Relaxed structures: C2/m NbAs2(001) on P-3m1 CaO2H2(0001)

4 cells of NbAs2(001) on 6 of CaO2H2(0001), with [010] along [11-20]; the film is strained by +4.9% and −0.9% in the plane and −1.5% along its normal. The learned potential PET-MAD placed the film on the substrate, for up to three pairs of terminations. DFT then relaxed up to 6 Å on each side of the interface, with the rest of the substrate held and the rest of the film rigid, and the same atoms of each slab alone.

The interface (32 As, 24 Ca, 48 H, 16 Nb and 48 O atoms), relaxed in r2SCAN+rVV10:
168
Lattice="3.5726 0 0 0 18.5638 0 0 0 44.8" pbc="T T F"
H 1.794 1.021 6.65
H 0.008 4.114 6.65
H 1.794 7.208 6.65
H 0.008 10.303 6.65
H 1.794 13.396 6.65
H 0.008 16.49 6.65
O 1.79 1.023 7.608
O 0.004 4.117 7.608
O 1.79 7.21 7.608
O 0.004 10.305 7.608
O 1.79 13.399 7.608
O 0.004 16.492 7.608
Ca 1.792 3.085 8.741
Ca 0.005 6.179 8.741
Ca 1.792 9.273 8.741
Ca 0.005 12.367 8.741
Ca 1.792 15.461 8.741
Ca 0.005 18.555 8.741
O 0.005 2.055 9.892
O 1.792 5.149 9.892
O 0.005 8.243 9.892
O 1.792 11.337 9.892
O 0.005 14.431 9.892
O 1.792 17.525 9.892
H 0 2.052 10.853
H 1.786 5.146 10.853
H 0 8.24 10.853
H 1.786 11.334 10.853
H 0 14.428 10.853
H 1.786 17.521 10.853
H 1.784 1.031 11.432
H 3.571 4.125 11.432
H 1.784 7.219 11.432
H 3.571 10.313 11.432
H 1.784 13.407 11.432
H 3.571 16.501 11.432
O 1.786 1.031 12.394
O 0 4.125 12.394
O 1.786 7.219 12.394
O 0 10.313 12.394
O 1.786 13.407 12.394
O 0 16.501 12.394
Ca 0 0 13.543
Ca 1.786 3.094 13.543
Ca 0 6.188 13.543
Ca 1.786 9.282 13.543
Ca 0 12.376 13.543
Ca 1.786 15.47 13.543
O 0 2.063 14.692
O 1.786 5.157 14.692
O 0 8.251 14.692
O 1.786 11.345 14.692
O 0 14.438 14.692
O 1.786 17.532 14.692
H 0 2.063 15.659
H 1.786 5.157 15.659
H 0 8.251 15.659
H 1.786 11.345 15.659
H 0 14.438 15.659
H 1.786 17.532 15.659
H 1.786 1.031 16.156
H 0 4.125 16.156
H 1.786 7.219 16.156
H 0 10.313 16.156
H 1.786 13.407 16.156
H 0 16.501 16.156
O 1.786 1.031 17.123
O 0 4.125 17.123
O 1.786 7.219 17.123
O 0 10.313 17.123
O 1.786 13.407 17.123
O 0 16.501 17.123
Ca 0 0 18.273
Ca 1.786 3.094 18.273
Ca 0 6.188 18.273
Ca 1.786 9.282 18.273
Ca 0 12.376 18.273
Ca 1.786 15.47 18.273
O 0 2.063 19.422
O 1.786 5.157 19.422
O 0 8.251 19.422
O 1.786 11.345 19.422
O 0 14.438 19.422
O 1.786 17.532 19.422
H 3.572 2.087 20.385
H 1.853 5.16 20.383
H 0.173 8.229 20.37
H 1.794 11.372 20.385
H 3.507 14.447 20.383
H 1.571 17.499 20.362
H 0.073 4.08 20.848
H 1.716 13.36 20.848
H 2.024 7.458 20.875
H 3.299 16.762 20.876
H 1.692 0.971 21.065
H 0.107 10.266 21.06
O 0.006 4.114 21.808
O 1.903 7.396 21.829
O 1.786 13.395 21.808
O 3.466 16.685 21.823
O 1.637 1.042 22.025
O 0.155 10.325 22.021
Ca 0.129 6.241 22.912
Ca 1.663 15.524 22.904
Ca 1.774 3.186 23.027
Ca 0.018 12.468 23.028
Ca 3.413 0.03 23.132
Ca 1.953 9.311 23.125
O 1.93 5.271 23.9
O 3.434 14.556 23.894
O 3.476 2.201 24.296
O 0.328 8.129 24.328
O 1.888 11.481 24.295
O 1.462 17.402 24.33
H 1.923 5.251 24.873
H 3.441 14.539 24.867
H 0.472 1.779 24.979
H 3.409 8.659 25.004
H 1.322 11.052 24.976
H 1.965 17.922 25.005
Nb 0.85 7.427 26.636
Nb 0.934 16.708 26.636
Nb 2.717 2.781 26.667
Nb 2.64 12.063 26.666
As 2.734 0.123 26.943
As 0.909 4.741 26.894
As 2.623 9.405 26.943
As 0.876 14.022 26.892
As 2.652 6.901 28.54
As 2.705 16.183 28.54
As 0.922 2.268 28.564
As 0.863 11.55 28.564
Nb 2.695 4.25 29.057
Nb 0.871 8.879 29.052
Nb 2.663 13.532 29.056
Nb 0.913 18.161 29.052
As 2.69 0.44 30.924
As 0.905 5.085 30.927
As 2.668 9.722 30.924
As 0.88 14.366 30.927
As 2.678 2.866 31.348
As 0.891 7.507 31.348
As 2.678 12.148 31.348
As 0.891 16.789 31.348
Nb 0.894 3.695 33.177
Nb 2.68 8.336 33.177
Nb 0.894 12.977 33.177
Nb 2.68 17.617 33.177
As 0.892 1.041 33.72
As 2.678 5.682 33.72
As 0.892 10.323 33.72
As 2.678 14.964 33.72
As 2.678 3.216 35.273
As 0.891 7.856 35.273
As 2.678 12.498 35.273
As 0.891 17.139 35.273
Nb 2.678 0.561 35.758
Nb 0.892 5.202 35.758
Nb 2.678 9.842 35.758
Nb 0.892 14.483 35.758
As 0.892 1.332 37.775
As 2.678 5.973 37.775
As 0.892 10.614 37.775
As 2.678 15.255 37.775
As 0.892 4.313 38.234
As 2.678 8.954 38.234
As 0.892 13.595 38.234
As 2.678 18.236 38.234

The strained slab of C2/m NbAs2(001) alone (32 As and 16 Nb atoms), relaxed in r2SCAN+rVV10:
48
Lattice="3.5726 0 0 0 18.5638 0 0 0 25.6" pbc="T T F"
As 0.893 3.98 7.059
As 2.679 8.621 7.059
As 0.893 13.262 7.059
As 2.679 17.903 7.059
Nb 2.68 1.888 7.405
Nb 0.894 6.529 7.405
Nb 2.68 11.17 7.405
Nb 0.894 15.81 7.405
As 0.894 2.25 9.206
As 2.68 6.891 9.206
As 0.894 11.531 9.206
As 2.68 16.172 9.206
Nb 2.68 4.306 9.377
Nb 0.893 8.947 9.377
Nb 2.68 13.588 9.377
Nb 0.893 18.229 9.377
As 2.68 0.43 11.237
As 0.894 5.072 11.237
As 2.68 9.712 11.237
As 0.894 14.353 11.237
As 2.68 2.857 11.686
As 0.893 7.498 11.686
As 2.68 12.139 11.686
As 0.893 16.78 11.686
Nb 0.896 3.685 13.515
Nb 2.682 8.326 13.515
Nb 0.896 12.967 13.515
Nb 2.682 17.608 13.515
As 0.894 1.032 14.058
As 2.68 5.673 14.058
As 0.894 10.314 14.058
As 2.68 14.955 14.058
As 2.68 3.206 15.611
As 0.893 7.847 15.611
As 2.68 12.488 15.611
As 0.893 17.129 15.611
Nb 2.68 0.551 16.097
Nb 0.894 5.192 16.097
Nb 2.68 9.833 16.097
Nb 0.894 14.474 16.097
As 0.894 1.323 18.113
As 2.68 5.963 18.113
As 0.894 10.604 18.113
As 2.68 15.245 18.113
As 0.894 4.304 18.573
As 2.68 8.945 18.573
As 0.894 13.586 18.573
As 2.68 18.227 18.573

The interface (32 As, 24 Ca, 48 H, 16 Nb and 48 O atoms), relaxed in r2SCAN+rVV10:
168
Lattice="3.5726 0 0 0 18.5638 0 0 0 46.08" pbc="T T F"
H 1.794 1.021 6.899
H 0.008 4.114 6.899
H 1.794 7.208 6.899
H 0.008 10.303 6.899
H 1.794 13.396 6.899
H 0.008 16.49 6.899
O 1.79 1.023 7.857
O 0.004 4.117 7.857
O 1.79 7.21 7.857
O 0.004 10.305 7.857
O 1.79 13.399 7.857
O 0.004 16.492 7.857
Ca 1.792 3.085 8.99
Ca 0.005 6.179 8.99
Ca 1.792 9.273 8.99
Ca 0.005 12.367 8.99
Ca 1.792 15.461 8.99
Ca 0.005 18.555 8.99
O 0.005 2.055 10.141
O 1.792 5.149 10.141
O 0.005 8.243 10.141
O 1.792 11.337 10.141
O 0.005 14.431 10.141
O 1.792 17.525 10.141
H 0 2.052 11.102
H 1.786 5.146 11.102
H 0 8.24 11.102
H 1.786 11.334 11.102
H 0 14.428 11.102
H 1.786 17.521 11.102
H 1.784 1.031 11.682
H 3.571 4.125 11.682
H 1.784 7.219 11.682
H 3.571 10.313 11.682
H 1.784 13.407 11.682
H 3.571 16.501 11.682
O 1.786 1.031 12.643
O 0 4.125 12.643
O 1.786 7.219 12.643
O 0 10.313 12.643
O 1.786 13.407 12.643
O 0 16.501 12.643
Ca 0 0 13.792
Ca 1.786 3.094 13.792
Ca 0 6.188 13.792
Ca 1.786 9.282 13.792
Ca 0 12.376 13.792
Ca 1.786 15.47 13.792
O 0 2.063 14.941
O 1.786 5.157 14.941
O 0 8.251 14.941
O 1.786 11.345 14.941
O 0 14.438 14.941
O 1.786 17.532 14.941
H 0 2.063 15.909
H 1.786 5.157 15.909
H 0 8.251 15.909
H 1.786 11.345 15.909
H 0 14.438 15.909
H 1.786 17.532 15.909
H 1.786 1.031 16.406
H 0 4.125 16.406
H 1.786 7.219 16.406
H 0 10.313 16.406
H 1.786 13.407 16.406
H 0 16.501 16.406
O 1.786 1.031 17.373
O 0 4.125 17.373
O 1.786 7.219 17.373
O 0 10.313 17.373
O 1.786 13.407 17.373
O 0 16.501 17.373
Ca 0 0 18.522
Ca 1.786 3.094 18.522
Ca 0 6.188 18.522
Ca 1.786 9.282 18.522
Ca 0 12.376 18.522
Ca 1.786 15.47 18.522
O 0 2.063 19.671
O 1.786 5.157 19.671
O 0 8.251 19.671
O 1.786 11.345 19.671
O 0 14.438 19.671
O 1.786 17.532 19.671
H 0 2.062 20.634
H 1.784 5.163 20.634
H 0.001 8.238 20.634
H 1.784 11.338 20.634
H 0.001 14.441 20.634
H 1.782 17.535 20.634
H 1.786 13.387 21.12
H 3.567 16.564 21.13
H 1.786 1.029 21.205
H 3.569 4.135 21.207
H 1.786 7.268 21.244
H 3.569 10.229 21.25
O 1.783 13.395 22.083
O 3.57 16.542 22.093
O 1.783 1.037 22.169
O 3.57 4.138 22.17
O 1.784 7.245 22.207
O 3.57 10.268 22.213
Ca 3.57 12.384 23.243
Ca 1.784 15.477 23.199
Ca 1.783 3.096 23.311
Ca 3.57 6.193 23.325
Ca 3.569 18.561 23.311
Ca 1.783 9.286 23.403
O 3.57 14.456 24.306
O 3.57 2.064 24.442
O 1.784 5.153 24.442
O 1.783 11.403 24.426
O 1.783 17.5 24.413
O 3.57 8.233 24.531
H 3.566 14.482 25.265
H 3.567 2.051 25.401
H 1.781 5.178 25.4
H 1.778 11.502 25.381
H 1.778 17.419 25.37
H 3.565 8.165 25.489
As 1.782 0.65 27.619
As 3.568 5.205 27.639
As 1.782 9.811 27.635
As 3.568 14.469 27.692
As 3.568 2.303 28.208
As 1.782 6.891 28.188
As 3.569 11.494 28.169
As 1.782 16.164 28.176
Nb 1.782 1.433 30.109
Nb 3.568 6.065 30.105
Nb 1.782 10.697 30.098
Nb 3.568 15.35 30.118
As 1.782 4.068 30.675
As 3.568 8.702 30.676
As 1.782 13.342 30.676
As 3.568 17.994 30.665
As 3.568 1.975 32.138
As 1.781 6.614 32.136
As 3.568 11.255 32.128
As 1.781 15.897 32.142
Nb 3.568 4.629 32.713
Nb 1.782 9.27 32.713
Nb 3.568 13.911 32.713
Nb 1.782 18.552 32.713
As 1.782 3.8 34.544
As 3.568 8.441 34.544
As 1.782 13.082 34.544
As 3.568 17.723 34.544
As 1.774 1.376 34.982
As 3.56 6.017 34.982
As 1.774 10.658 34.982
As 3.56 15.299 34.982
Nb 3.562 0.61 36.863
Nb 1.776 5.251 36.863
Nb 3.562 9.892 36.863
Nb 1.776 14.533 36.863
As 3.562 3.199 37.029
As 1.776 7.84 37.029
As 3.562 12.481 37.029
As 1.776 17.122 37.029
Nb 1.776 3.029 38.884
Nb 3.562 7.67 38.884
Nb 1.776 12.311 38.884
Nb 3.562 16.952 38.884
As 1.773 0.44 39.202
As 3.56 5.08 39.202
As 1.773 9.721 39.202
As 3.56 14.362 39.202

The strained slab of C2/m NbAs2(001) alone (32 As and 16 Nb atoms), relaxed in r2SCAN+rVV10:
48
Lattice="3.5726 0 0 0 18.5638 0 0 0 25.6" pbc="T T F"
As 1.783 0.581 6.995
As 3.57 5.221 6.996
As 1.783 9.862 6.996
As 3.57 14.505 6.995
As 3.569 2.248 7.56
As 1.783 6.888 7.559
As 3.569 11.529 7.559
As 1.783 16.172 7.559
Nb 1.783 1.4 9.47
Nb 3.569 6.041 9.47
Nb 1.783 10.681 9.47
Nb 3.569 15.323 9.47
As 1.783 4.042 10.041
As 3.569 8.682 10.04
As 1.783 13.324 10.04
As 3.569 17.965 10.04
As 3.569 1.957 11.502
As 1.783 6.598 11.502
As 3.569 11.239 11.502
As 1.782 15.88 11.502
Nb 3.569 4.614 12.08
Nb 1.783 9.255 12.08
Nb 3.569 13.896 12.08
Nb 1.783 18.537 12.08
As 1.783 3.785 13.912
As 3.57 8.426 13.912
As 1.783 13.067 13.912
As 3.57 17.708 13.912
As 1.775 1.361 14.35
As 3.562 6.002 14.35
As 1.775 10.643 14.35
As 3.562 15.284 14.35
Nb 3.563 0.595 16.23
Nb 1.777 5.236 16.23
Nb 3.563 9.877 16.23
Nb 1.777 14.518 16.23
As 3.563 3.184 16.396
As 1.777 7.825 16.396
As 3.563 12.466 16.396
As 1.777 17.107 16.396
Nb 1.777 3.014 18.251
Nb 3.563 7.655 18.251
Nb 1.777 12.296 18.251
Nb 3.563 16.937 18.251
As 1.775 0.425 18.57
As 3.561 5.066 18.57
As 1.775 9.707 18.57
As 3.561 14.348 18.57

The interface (32 As, 24 Ca, 48 H, 16 Nb and 48 O atoms), relaxed in r2SCAN+rVV10:
168
Lattice="3.5726 0 0 0 18.5638 0 0 0 46.08" pbc="T T F"
H 1.794 1.021 6.737
H 0.008 4.114 6.737
H 1.794 7.208 6.737
H 0.008 10.303 6.737
H 1.794 13.396 6.737
H 0.008 16.49 6.737
O 1.79 1.023 7.695
O 0.004 4.117 7.695
O 1.79 7.21 7.695
O 0.004 10.305 7.695
O 1.79 13.399 7.695
O 0.004 16.492 7.695
Ca 1.792 3.085 8.828
Ca 0.005 6.179 8.828
Ca 1.792 9.273 8.828
Ca 0.005 12.367 8.828
Ca 1.792 15.461 8.828
Ca 0.005 18.555 8.828
O 0.005 2.055 9.979
O 1.792 5.149 9.979
O 0.005 8.243 9.979
O 1.792 11.337 9.979
O 0.005 14.431 9.979
O 1.792 17.525 9.979
H 0 2.052 10.94
H 1.786 5.146 10.94
H 0 8.24 10.94
H 1.786 11.334 10.94
H 0 14.428 10.94
H 1.786 17.521 10.94
H 1.784 1.031 11.52
H 3.571 4.125 11.52
H 1.784 7.219 11.52
H 3.571 10.313 11.52
H 1.784 13.407 11.52
H 3.571 16.501 11.52
O 1.786 1.031 12.481
O 0 4.125 12.481
O 1.786 7.219 12.481
O 0 10.313 12.481
O 1.786 13.407 12.481
O 0 16.501 12.481
Ca 0 0 13.63
Ca 1.786 3.094 13.63
Ca 0 6.188 13.63
Ca 1.786 9.282 13.63
Ca 0 12.376 13.63
Ca 1.786 15.47 13.63
O 0 2.063 14.779
O 1.786 5.157 14.779
O 0 8.251 14.779
O 1.786 11.345 14.779
O 0 14.438 14.779
O 1.786 17.532 14.779
H 0 2.063 15.746
H 1.786 5.157 15.746
H 0 8.251 15.746
H 1.786 11.345 15.746
H 0 14.438 15.746
H 1.786 17.532 15.746
H 1.786 1.031 16.244
H 0 4.125 16.244
H 1.786 7.219 16.244
H 0 10.313 16.244
H 1.786 13.407 16.244
H 0 16.501 16.244
O 1.786 1.031 17.211
O 0 4.125 17.211
O 1.786 7.219 17.211
O 0 10.313 17.211
O 1.786 13.407 17.211
O 0 16.501 17.211
Ca 0 0 18.36
Ca 1.786 3.094 18.36
Ca 0 6.188 18.36
Ca 1.786 9.282 18.36
Ca 0 12.376 18.36
Ca 1.786 15.47 18.36
O 0 2.063 19.509
O 1.786 5.157 19.509
O 0 8.251 19.509
O 1.786 11.345 19.509
O 0 14.438 19.509
O 1.786 17.532 19.509
H 3.572 2.036 20.472
H 1.79 5.152 20.472
H 0 8.262 20.472
H 1.782 11.343 20.472
H 3.566 14.441 20.472
H 1.782 17.527 20.473
H 1.791 7.285 20.898
H 0.002 4.015 20.993
H 3.57 10.336 21.016
H 1.773 13.388 21.044
H 1.776 1 21.095
H 3.555 16.535 21.051
O 1.793 7.252 21.861
O 3.57 4.062 21.956
O 0.002 10.324 21.98
O 1.775 13.395 22.007
O 3.552 16.516 22.014
O 1.77 1.011 22.058
Ca 0.007 6.187 22.955
Ca 1.79 9.268 23.103
Ca 1.765 15.464 23.136
Ca 1.782 3.09 23.16
Ca 3.564 12.361 23.157
Ca 3.554 18.557 23.221
O 1.794 5.217 24.134
O 0.008 8.181 24.161
O 3.564 2.077 24.332
O 1.782 11.31 24.283
O 3.552 14.435 24.275
O 1.764 17.495 24.313
H 1.824 5.433 25.07
H 0 8.093 25.117
H 1.761 11.343 25.244
H 3.506 14.426 25.234
H 0.011 2.215 25.283
H 1.754 17.423 25.271
As 3.394 18.528 27.246
As 1.586 4.338 27.326
As 3.363 9.296 27.27
As 1.598 13.669 27.299
Nb 3.377 5.941 28.634
Nb 3.378 15.251 28.631
Nb 1.595 1.423 28.659
Nb 1.583 10.712 28.676
As 1.592 7.982 29.068
As 1.587 17.275 29.082
As 3.378 3.378 29.245
As 3.372 12.676 29.23
As 3.379 0.875 30.681
As 1.589 5.519 30.673
As 3.374 10.164 30.693
As 1.589 14.807 30.668
Nb 3.376 7.498 31.246
Nb 1.591 2.846 31.301
Nb 1.589 12.137 31.3
Nb 3.377 16.78 31.252
As 3.377 3.682 33.082
As 1.591 8.323 33.082
As 3.377 12.964 33.082
As 1.591 17.605 33.082
As 1.587 1.407 33.502
As 3.373 6.048 33.502
As 1.587 10.689 33.502
As 3.373 15.33 33.502
Nb 3.376 2.231 35.322
Nb 1.59 6.872 35.322
Nb 3.376 11.512 35.322
Nb 1.59 16.153 35.322
As 1.591 4.198 35.891
As 3.377 8.839 35.891
As 1.591 13.48 35.891
As 3.377 18.121 35.891
As 1.586 1.705 37.438
As 3.373 6.346 37.438
As 1.586 10.987 37.438
As 3.373 15.627 37.438
Nb 3.378 3.701 37.988
Nb 1.591 8.342 37.988
Nb 3.378 12.983 37.988
Nb 1.591 17.624 37.988
As 3.384 0.525 39.329
As 1.598 5.167 39.329
As 3.384 9.807 39.329
As 1.598 14.448 39.329

The strained slab of C2/m NbAs2(001) alone (32 As and 16 Nb atoms), relaxed in r2SCAN+rVV10:
48
Lattice="3.5726 0 0 0 18.5638 0 0 0 25.6" pbc="T T F"
As 1.572 4.432 6.89
As 3.36 9.044 6.894
As 1.572 13.714 6.89
As 3.36 18.326 6.895
Nb 1.573 1.275 8.265
Nb 3.359 5.927 8.262
Nb 1.573 10.557 8.265
Nb 3.359 15.209 8.262
As 3.36 3.28 8.746
As 3.36 12.561 8.745
As 1.572 7.923 8.764
As 1.572 17.205 8.764
As 3.359 0.802 10.295
As 1.573 5.442 10.293
As 3.359 10.084 10.295
As 1.573 14.724 10.293
Nb 1.573 2.777 10.882
Nb 3.36 7.415 10.884
Nb 1.573 12.059 10.882
Nb 3.36 16.697 10.884
As 3.36 3.605 12.689
As 1.574 8.246 12.689
As 3.36 12.887 12.689
As 1.574 17.528 12.689
As 1.57 1.33 13.11
As 3.357 5.971 13.11
As 1.57 10.612 13.11
As 3.357 15.253 13.11
Nb 3.359 2.153 14.929
Nb 1.573 6.794 14.929
Nb 3.359 11.435 14.929
Nb 1.573 16.076 14.929
As 1.574 4.121 15.498
As 3.361 8.762 15.498
As 1.574 13.403 15.498
As 3.361 18.044 15.498
As 1.569 1.627 17.045
As 3.356 6.268 17.045
As 1.569 10.909 17.045
As 3.356 15.55 17.045
Nb 3.361 3.624 17.595
Nb 1.574 8.265 17.595
Nb 3.361 12.906 17.595
Nb 1.574 17.547 17.595
As 3.367 0.448 18.936
As 1.581 5.089 18.936
As 3.367 9.73 18.936
As 1.581 14.371 18.936
